Relaxed surfaces of CePt2Be2N (I4/mmm)

Miller indices refer to the conventional cell with roughly a = 3.8 Å, c = 11.2 Å. A slab's termination, or an adsorbate's site, needn't be the most stable one. Unless it was free, the lattice is the bulk crystal's, which may come from another functional.

A (112) slab (10 Be, 5 Ce, 5 N and 10 Pt atoms, net moment 4.7 μB), relaxed in PBEsol:
30
Lattice="5.3988 0 0 0 6.2374 0 0 0 26.6778" pbc="T T F"
Be 0 3.581 7.962
Pt 1.405 1.979 8.435
Pt 3.994 1.979 8.435
N 0 4.946 8.692
Ce 2.699 5.006 8.727
Be 0 0.248 9.07
Be 2.699 2.465 10.211
Pt 1.342 0.758 10.889
Pt 4.056 0.758 10.889
Ce 0 3.848 10.942
N 2.699 3.912 10.872
Be 2.699 5.316 11.619
Be 0 1.313 12.657
N 0 2.733 13.339
Ce 2.699 2.733 13.339
Pt 1.347 5.851 13.339
Pt 4.052 5.851 13.339
Be 0 4.152 14.021
Be 2.699 0.149 15.059
Ce 0 1.618 15.735
N 2.699 1.554 15.806
Pt 1.342 4.707 15.789
Pt 4.056 4.707 15.789
Be 2.699 3 16.467
Be 0 5.217 17.608
N 0 0.519 17.986
Ce 2.699 0.459 17.951
Pt 1.405 3.486 18.243
Pt 3.994 3.486 18.243
Be 0 1.885 18.716

A (001) slab (4 Be, 2 Ce, 2 N and 4 Pt atoms, net moment 1.6 μB), relaxed in PBEsol with the first 6 atoms held:
12
Lattice="3.8175 0 0 0 3.8175 0 0 0 25.2505" pbc="T T F"
Pt 1.909 0 10.602
Pt 0 1.909 10.602
Be 0 0 11.837
N 0 0 13.413
Ce 1.909 1.909 13.413
Be 0 0 14.989
N 1.51 1.909 7.742
Ce 0.212 0 8.002
Be 1.912 1.909 9.325
Pt 1.908 0 16.252
Pt 3.816 1.909 16.252
Be 1.908 1.909 17.298

A (110) slab (16 Be, 8 Ce, 8 N and 16 Pt atoms, net moment 7.1 μB), relaxed in PBEsol:
48
Lattice="5.3988 0 0 0 11.2461 0 0 0 26.3776" pbc="T T F"
Pt 1.35 2.812 7.824
Pt 4.049 2.812 7.824
Be 2.699 1.55 9.111
Be 0 4.073 9.111
Be 0 7.171 9.214
Be 2.699 9.698 9.214
N 2.699 0.001 9.423
Ce 0 0.163 9.356
Ce 2.699 5.46 9.356
N 0 5.622 9.423
Pt 1.35 8.435 10.357
Pt 4.049 8.435 10.357
Pt 1.35 2.812 10.536
Pt 4.049 2.812 10.536
N 0 0.018 11.707
N 2.699 5.605 11.707
Be 2.699 7.207 11.74
Be 0 9.662 11.74
Ce 2.699 0.085 11.871
Be 0 1.596 11.925
Be 2.699 4.027 11.925
Ce 0 5.538 11.871
Pt 1.35 8.435 13.109
Pt 4.049 8.435 13.109
Pt 1.35 2.812 13.268
Pt 4.049 2.812 13.268
Ce 2.699 5.708 14.506
Be 0 7.219 14.452
Be 2.699 9.65 14.452
Ce 0 11.161 14.506
Be 2.699 1.584 14.638
Be 0 4.039 14.638
N 0 5.641 14.67
N 2.699 11.228 14.67
Pt 1.35 8.435 15.841
Pt 4.049 8.435 15.841
Pt 1.35 2.812 16.02
Pt 4.049 2.812 16.02
N 0 -0.001 16.955
N 2.699 5.624 16.955
Ce 0 5.786 17.022
Ce 2.699 11.083 17.022
Be 0 1.548 17.163
Be 2.699 4.075 17.163
Be 2.699 7.173 17.267
Be 0 9.696 17.267
Pt 1.35 8.435 18.553
Pt 4.049 8.435 18.553

A (101) slab (12 Be, 6 Ce, 6 N and 12 Pt atoms, net moment 5.3 μB), relaxed in PBEsol:
36
Lattice="6.2374 0 0 2.3365 7.2688 0 0 0 26.4248" pbc="T T F"
Ce 6.171 0.033 8.272
Pt 3.162 0.947 8.629
Pt 4.361 4.647 8.723
Be 4.789 2.439 9.073
Be 6.007 6.12 9.133
N 6.089 1.78 9.735
N 7.46 5.896 9.75
Be 1.401 1.582 10.099
Be 2.599 5.148 10.096
Pt 3.095 2.988 10.453
Pt 4.277 6.671 10.494
Ce 6.254 4.005 11.31
Ce 5.048 0.386 11.581
Pt 1.949 1.38 12.312
Pt 3.147 5.004 12.301
Be 3.652 2.829 12.674
Be 4.818 6.484 12.719
N 5.069 2.38 13.212
N 6.237 6.015 13.212
Be 7.657 5.546 13.706
Be 6.486 1.932 13.751
Pt 1.952 3.381 14.112
Pt 3.091 7.026 14.124
Ce 5.091 4.375 14.844
Ce 3.885 0.755 15.115
Pt 1.96 5.359 15.931
Pt 0.806 1.772 15.972
Be 2.5 3.179 16.325
Be 3.639 6.881 16.329
N 4.05 2.981 16.69
N 5.015 6.133 16.674
Be 6.468 5.91 17.291
Be 5.349 2.322 17.352
Pt 5.777 0.114 17.702
Pt 6.976 3.813 17.796
Ce 3.968 4.728 18.153

A (116) slab (14 Be, 7 Ce, 7 N and 14 Pt atoms, net moment 4.9 μB), relaxed in PBEsol:
42
Lattice="5.3988 0 0 0 9.859 0 0 0 25.3083" pbc="T T F"
Be 0 4.537 8.042
Pt 1.422 6.175 8.116
Pt 3.977 6.175 8.116
N 2.699 0.548 8.323
Ce 0 1.076 8.34
Be 0 7.762 8.372
Be 2.699 1.824 9.275
N 0 8.956 9.375
Pt 1.375 3.658 9.482
Pt 4.023 3.658 9.482
Ce 2.699 8.721 9.561
Be 2.699 5.534 9.839
Be 0 9.534 10.882
Pt 1.354 1.509 11.142
Pt 4.044 1.509 11.142
Ce 0 6.301 11.105
Be 0 3.329 11.311
N 2.699 6.183 11.269
Be 2.699 7.316 12.37
N 0 4.197 12.654
Ce 2.699 4.197 12.654
Pt 1.348 9.126 12.654
Pt 4.051 9.126 12.654
Be 2.699 1.078 12.938
N 2.699 2.21 14.04
Be 0 5.065 13.997
Ce 0 2.093 14.203
Pt 1.354 6.885 14.167
Pt 4.044 6.885 14.167
Be 0 8.719 14.426
Be 2.699 2.86 15.47
Ce 2.699 9.531 15.747
Pt 1.375 4.736 15.827
Pt 4.023 4.736 15.827
N 0 9.297 15.934
Be 2.699 6.57 16.033
Be 0 0.631 16.936
Ce 0 7.317 16.968
N 2.699 7.846 16.985
Pt 1.422 2.219 17.193
Pt 3.977 2.219 17.193
Be 0 3.857 17.266
